Relaxed structures from a DFT study of these cases:
- Sb in place of one Ru atom 0.2 Å below the Ru/Si-terminated CsCl-type RuSi(110) surface
- Sb in place of one Ru atom 2.2 Å below the Ru/Si-terminated CsCl-type RuSi(110) surface
- Sb in place of one Ru atom 4.2 Å below the Ru/Si-terminated CsCl-type RuSi(110) surface

They can include metastable forms, forms that only their symmetry keeps from distorting, and reference structures, such as a clean host or a free molecule. Many lattices were held, and may come from another functional. Learned potentials proposed many of the starting structures, and made any amorphous part.

A slab (35 Ru, 1 Sb and 36 Si atoms), relaxed in rev-vdW-DF2 with the first 24 atoms held:
72
Lattice="8.7915 0 0 -2.9305 8.2887 0 0 0 23.9" pbc="T T F"
Ru 4.396 0 5.5
Si 1.954 0.691 5.5
Ru -0.488 1.381 5.5
Si 5.861 2.072 5.5
Ru 3.419 2.763 5.5
Si 0.977 3.454 5.5
Ru -1.465 4.144 5.5
Si 4.884 4.835 5.5
Ru 2.442 5.526 5.5
Si 0 6.216 5.5
Ru -2.442 6.907 5.5
Si 3.907 7.598 5.5
Si 0 0 7.572
Ru 6.349 0.691 7.572
Si 3.907 1.381 7.572
Ru 1.465 2.072 7.572
Si -0.977 2.763 7.572
Ru 5.373 3.454 7.572
Si 2.93 4.144 7.572
Ru 0.488 4.835 7.572
Si -1.954 5.526 7.572
Ru 4.396 6.216 7.572
Si 1.954 6.907 7.572
Ru -0.489 7.598 7.572
Ru 4.403 0.001 9.629
Si 1.953 0.697 9.643
Ru 8.296 1.378 9.626
Si 5.861 2.07 9.644
Ru 3.428 2.765 9.628
Si 0.979 3.446 9.648
Ru 7.322 4.142 9.634
Si 4.882 4.835 9.644
Ru 2.443 5.526 9.634
Ru 6.346 6.905 9.632
Si 3.909 7.599 9.643
Si -0.001 6.22 9.657
Si 0.02 0.012 11.729
Ru 6.359 0.694 11.709
Si 3.889 1.377 11.731
Ru 1.464 2.071 11.665
Si -0.968 2.77 11.729
Ru 5.365 3.451 11.715
Si 2.918 4.141 11.73
Ru 0.484 4.827 11.694
Si -1.951 5.524 11.723
Ru 4.392 6.214 11.712
Si 1.954 6.901 11.724
Ru -0.476 7.597 11.686
Ru 4.394 0.007 13.737
Ru -1.457 4.16 13.75
Ru 2.401 5.521 13.746
Ru -2.418 6.934 13.722
Ru -0.429 1.413 13.75
Si 5.867 2.061 13.827
Ru 3.347 2.743 13.751
Si 4.899 4.838 13.814
Si -0.008 6.24 13.786
Si 3.897 7.586 13.825
Si 0.987 3.409 13.912
Si 1.926 0.771 14.002
Ru 5.327 3.427 15.748
Ru 4.41 6.194 15.742
Ru 6.413 0.678 15.76
Ru 0.471 4.817 15.815
Ru -0.459 7.557 15.777
Si 3.946 1.321 15.857
Si 7.728 2.767 15.94
Si 2.971 4.174 15.948
Si -2.893 8.247 15.861
Si 6.817 5.467 15.979
Si 2.008 6.88 15.98
Sb 1.159 2.986 17.637

A slab (35 Ru, 1 Sb and 36 Si atoms), relaxed in rev-vdW-DF2 with the first 24 atoms held:
72
Lattice="8.7915 0 0 -2.9305 8.2887 0 0 0 23.9" pbc="T T F"
Ru 4.396 0 5.5
Si 1.954 0.691 5.5
Ru -0.488 1.381 5.5
Si 5.861 2.072 5.5
Ru 3.419 2.763 5.5
Si 0.977 3.454 5.5
Ru -1.465 4.144 5.5
Si 4.884 4.835 5.5
Ru 2.442 5.526 5.5
Si 0 6.216 5.5
Ru -2.442 6.907 5.5
Si 3.907 7.598 5.5
Si 0 0 7.572
Ru 6.349 0.691 7.572
Si 3.907 1.381 7.572
Ru 1.465 2.072 7.572
Si -0.977 2.763 7.572
Ru 5.373 3.454 7.572
Si 2.93 4.144 7.572
Ru 0.488 4.835 7.572
Si -1.954 5.526 7.572
Ru 4.396 6.216 7.572
Si 1.954 6.907 7.572
Ru -0.489 7.598 7.572
Si 1.955 0.685 9.647
Ru 8.295 1.377 9.628
Si 5.861 2.072 9.639
Ru 3.427 2.767 9.629
Si 0.976 3.458 9.647
Ru -1.463 4.146 9.627
Si 4.887 4.836 9.641
Ru 2.449 5.531 9.634
Ru 6.342 6.902 9.634
Si 3.905 7.597 9.641
Ru 1.463 8.287 9.627
Si 0 6.216 9.657
Ru 6.332 0.682 11.701
Si 3.901 1.369 11.71
Ru 1.465 2.071 11.666
Si -0.969 2.774 11.71
Ru 5.392 3.462 11.702
Si 2.921 4.147 11.715
Ru 0.494 4.828 11.696
Si -1.936 5.532 11.745
Ru 4.396 6.216 11.725
Si 1.937 6.901 11.744
Ru -0.492 7.603 11.695
Si -2.92 8.284 11.715
Ru -0.463 1.388 13.704
Ru 3.394 2.753 13.703
Si 5.862 2.069 13.8
Ru -1.427 4.16 13.758
Si 4.909 4.855 13.818
Ru 2.409 5.51 13.759
Ru -2.409 6.921 13.758
Si 3.885 7.575 13.819
Ru 1.431 8.272 13.756
Si 1.93 0.764 13.872
Si 1.004 3.373 13.867
Si 0.002 6.212 13.956
Ru 6.358 0.691 15.736
Ru 5.365 3.449 15.735
Ru 0.568 4.613 15.833
Ru 4.398 6.216 15.763
Ru -0.554 7.784 15.823
Si 8.738 0.029 15.894
Si 3.947 1.424 15.893
Si 7.77 2.715 15.9
Si 2.994 4.12 15.896
Si -1.946 5.516 15.92
Si 1.95 6.909 15.921
Sb 1.463 2.09 17.469

A slab (35 Ru, 1 Sb and 36 Si atoms), relaxed in rev-vdW-DF2 with the first 24 atoms held:
72
Lattice="8.7915 0 0 -2.9305 8.2887 0 0 0 23.9" pbc="T T F"
Ru 4.396 0 5.5
Si 1.954 0.691 5.5
Ru -0.488 1.381 5.5
Si 5.861 2.072 5.5
Ru 3.419 2.763 5.5
Si 0.977 3.454 5.5
Ru -1.465 4.144 5.5
Si 4.884 4.835 5.5
Ru 2.442 5.526 5.5
Si 0 6.216 5.5
Ru -2.442 6.907 5.5
Si 3.907 7.598 5.5
Si 0 0 7.572
Ru 6.349 0.691 7.572
Si 3.907 1.381 7.572
Ru 1.465 2.072 7.572
Si -0.977 2.763 7.572
Ru 5.373 3.454 7.572
Si 2.93 4.144 7.572
Ru 0.488 4.835 7.572
Si -1.954 5.526 7.572
Ru 4.396 6.216 7.572
Si 1.954 6.907 7.572
Ru -0.489 7.598 7.572
Si 1.953 0.694 9.647
Ru 8.296 1.379 9.625
Si 5.863 2.069 9.643
Ru 3.429 2.766 9.627
Si 0.977 3.447 9.646
Ru 7.319 4.142 9.634
Si 4.884 4.834 9.644
Ru 2.444 5.526 9.631
Ru 6.349 6.906 9.635
Si 3.91 7.599 9.643
Ru 1.467 8.288 9.629
Si 0 6.215 9.659
Si 0.013 0.009 11.727
Ru 6.356 0.692 11.702
Si 3.896 1.375 11.717
Ru 1.464 2.068 11.666
Si -0.959 2.766 11.724
Ru 5.363 3.446 11.723
Si 2.913 4.135 11.71
Ru 0.479 4.832 11.699
Si -1.955 5.529 11.719
Ru 4.397 6.215 11.711
Si 1.954 6.906 11.709
Ru -0.479 7.601 11.703
Ru 4.412 0 13.746
Ru -0.441 1.413 13.748
Ru 3.338 2.727 13.745
Ru 2.424 5.502 13.721
Ru -2.427 6.923 13.742
Si 5.881 2.077 13.838
Ru -1.459 4.154 13.752
Si 4.895 4.843 13.817
Si -0.005 6.209 13.817
Si 3.914 7.605 13.824
Si 1.914 0.736 13.943
Si 0.986 3.391 13.962
Ru 5.294 3.456 15.743
Ru 4.395 6.213 15.738
Ru 6.425 0.713 15.784
Si 3.915 1.427 15.769
Ru 0.496 4.835 15.782
Ru -0.461 7.598 15.781
Si 7.746 2.833 15.904
Si 2.902 4.193 15.878
Si 2.023 6.853 15.856
Si -2.894 8.246 15.876
Si 6.821 5.517 15.961
Sb 4.401 0.073 17.936

A slab (35 Ru, 1 Sb and 36 Si atoms), relaxed in rev-vdW-DF2 with the first 24 atoms held:
72
Lattice="8.7915 0 0 -2.9305 8.2887 0 0 0 23.9" pbc="T T F"
Ru 4.396 0 5.5
Si 1.954 0.691 5.5
Ru -0.488 1.381 5.5
Si 5.861 2.072 5.5
Ru 3.419 2.763 5.5
Si 0.977 3.454 5.5
Ru -1.465 4.144 5.5
Si 4.884 4.835 5.5
Ru 2.442 5.526 5.5
Si 0 6.216 5.5
Ru -2.442 6.907 5.5
Si 3.907 7.598 5.5
Si 0 0 7.572
Ru 6.349 0.691 7.572
Si 3.907 1.381 7.572
Ru 1.465 2.072 7.572
Si -0.977 2.763 7.572
Ru 5.373 3.454 7.572
Si 2.93 4.144 7.572
Ru 0.488 4.835 7.572
Si -1.954 5.526 7.572
Ru 4.396 6.216 7.572
Si 1.954 6.907 7.572
Ru -0.489 7.598 7.572
Si 1.957 0.69 9.641
Ru -0.479 1.373 9.632
Si 5.858 2.074 9.643
Ru 3.421 2.763 9.649
Si 0.981 3.457 9.642
Ru -1.465 4.144 9.642
Si 4.881 4.832 9.642
Ru 2.441 5.526 9.649
Si 0.004 6.215 9.643
Ru 6.341 6.915 9.633
Si 3.904 7.599 9.641
Ru 4.396 0 9.651
Si -0.95 2.703 11.63
Si 6.812 5.586 11.63
Ru 6.361 0.702 11.722
Si 3.916 1.381 11.723
Ru 1.474 2.077 11.732
Ru 5.41 3.47 11.736
Si 2.931 4.144 11.725
Ru 0.452 4.819 11.736
Ru 4.387 6.211 11.732
Si 1.946 6.907 11.724
Ru -0.499 7.587 11.722
Si 0.001 0 11.778
Ru 4.397 0 13.75
Ru -0.485 1.415 13.771
Ru 3.487 2.767 13.758
Ru 2.377 5.52 13.759
Ru 6.347 6.874 13.771
Si 1.959 0.69 13.866
Si 5.805 1.924 13.874
Si 1.158 3.388 13.869
Si 4.706 4.9 13.869
Si 0.058 6.365 13.875
Si 3.904 7.598 13.867
Sb -1.464 4.144 14.032
Ru 6.354 0.684 15.823
Ru 1.508 2.083 15.818
Ru 5.438 3.472 15.789
Ru 0.425 4.816 15.79
Ru 4.357 6.205 15.819
Ru -0.491 7.604 15.823
Si 3.932 1.404 16.02
Si 2.932 4.143 15.97
Si 1.931 6.884 16.02
Si -2.929 8.288 15.98
Si -0.847 2.442 16.446
Si 6.712 5.845 16.446

A slab (35 Ru, 1 Sb and 36 Si atoms), relaxed in rev-vdW-DF2 with the first 24 atoms held:
72
Lattice="8.7915 0 0 -2.9305 8.2887 0 0 0 23.9" pbc="T T F"
Ru 4.396 0 5.5
Si 1.954 0.691 5.5
Ru -0.488 1.381 5.5
Si 5.861 2.072 5.5
Ru 3.419 2.763 5.5
Si 0.977 3.454 5.5
Ru -1.465 4.144 5.5
Si 4.884 4.835 5.5
Ru 2.442 5.526 5.5
Si 0 6.216 5.5
Ru -2.442 6.907 5.5
Si 3.907 7.598 5.5
Si 0 0 7.572
Ru 6.349 0.691 7.572
Si 3.907 1.381 7.572
Ru 1.465 2.072 7.572
Si -0.977 2.763 7.572
Ru 5.373 3.454 7.572
Si 2.93 4.144 7.572
Ru 0.488 4.835 7.572
Si -1.954 5.526 7.572
Ru 4.396 6.216 7.572
Si 1.954 6.907 7.572
Ru -0.489 7.598 7.572
Si 1.95 0.688 9.647
Ru -0.488 1.383 9.625
Si 5.873 2.065 9.631
Ru 3.418 2.761 9.63
Si 0.969 3.444 9.638
Ru -1.464 4.145 9.643
Si 4.885 4.852 9.631
Ru 2.43 5.521 9.63
Si -0.008 6.219 9.642
Ru -2.426 6.907 9.639
Si 3.91 7.6 9.646
Ru 1.461 8.285 9.628
Ru 6.352 0.702 11.675
Si 3.892 1.381 11.707
Ru 1.442 2.06 11.697
Ru 5.378 3.465 11.698
Si 2.927 4.155 11.709
Ru 0.476 4.834 11.734
Ru 4.395 6.213 11.67
Si 1.966 6.934 11.726
Ru -0.464 7.597 11.725
Si 5.853 8.286 11.707
Si 7.783 2.842 11.794
Si 6.855 5.456 11.82
Ru 8.24 1.431 13.734
Ru 3.377 2.803 13.702
Ru 2.475 5.577 13.725
Ru 6.298 6.967 13.688
Ru 4.456 0.082 13.763
Si 1.988 0.71 13.803
Si 5.89 2.201 13.758
Si 0.898 3.468 13.797
Si 5.017 4.804 13.78
Si -0.105 6.114 13.813
Si 3.899 7.611 13.83
Ru 1.449 2.063 15.732
Ru 5.333 3.434 15.74
Ru 0.515 4.824 15.733
Ru -0.461 7.566 15.723
Ru 6.408 0.729 15.841
Si -1.001 2.845 15.765
Si 2.887 4.125 15.845
Ru 4.371 6.192 15.819
Si 1.936 6.91 15.77
Si -2.854 8.283 15.823
Si 3.877 1.396 15.914
Sb -1.904 5.454 16.874
Si 3.857 7.604 17.651

A slab (35 Ru, 1 Sb and 36 Si atoms), relaxed in rev-vdW-DF2 with the first 24 atoms held:
72
Lattice="8.7915 0 0 -2.9305 8.2887 0 0 0 23.9" pbc="T T F"
Ru 4.396 0 5.5
Si 1.954 0.691 5.5
Ru -0.488 1.381 5.5
Si 5.861 2.072 5.5
Ru 3.419 2.763 5.5
Si 0.977 3.454 5.5
Ru -1.465 4.144 5.5
Si 4.884 4.835 5.5
Ru 2.442 5.526 5.5
Si 0 6.216 5.5
Ru -2.442 6.907 5.5
Si 3.907 7.598 5.5
Si 0 0 7.572
Ru 6.349 0.691 7.572
Si 3.907 1.381 7.572
Ru 1.465 2.072 7.572
Si -0.977 2.763 7.572
Ru 5.373 3.454 7.572
Si 2.93 4.144 7.572
Ru 0.488 4.835 7.572
Si -1.954 5.526 7.572
Ru 4.396 6.216 7.572
Si 1.954 6.907 7.572
Ru -0.489 7.598 7.572
Si 1.923 0.769 9.536
Si 0.031 6.139 9.536
Si 5.857 2.067 9.646
Si 4.888 4.84 9.646
Si 3.907 7.598 9.639
Ru 8.292 1.38 9.669
Ru 3.421 2.764 9.665
Si 0.977 3.453 9.695
Ru 7.324 4.144 9.665
Ru 2.453 5.528 9.669
Ru -2.435 6.91 9.659
Ru 1.458 8.286 9.658
Ru 6.304 0.697 11.748
Ru 1.462 2.053 11.735
Ru 0.492 4.855 11.735
Ru 4.44 6.211 11.749
Si 8.617 0.059 11.783
Si 3.967 1.523 11.782
Si -0.964 2.768 11.786
Ru 5.372 3.454 11.754
Si 2.918 4.139 11.786
Si 6.779 5.384 11.783
Si 2.128 6.848 11.784
Sb -0.489 7.598 11.822
Ru -0.488 1.384 13.81
Ru 3.391 2.754 13.813
Ru -1.437 4.152 13.814
Ru 2.442 5.523 13.81
Ru -2.393 6.926 13.785
Ru 1.416 8.269 13.784
Si 5.854 2.062 13.932
Si 4.892 4.844 13.933
Si 3.908 7.597 13.942
Si 0.977 3.452 13.964
Si 1.914 0.782 14.13
Si 0.04 6.123 14.129
Ru 5.372 3.452 15.844
Ru 6.333 0.688 15.854
Ru 4.414 6.217 15.855
Ru -0.487 7.597 15.933
Ru 1.433 2.11 15.957
Ru 0.522 4.795 15.957
Si 8.774 0.011 16.088
Si 3.899 1.403 16.09
Si 7.783 2.762 16.136
Si 2.963 4.144 16.136
Si -1.945 5.503 16.09
Si 1.972 6.895 16.088
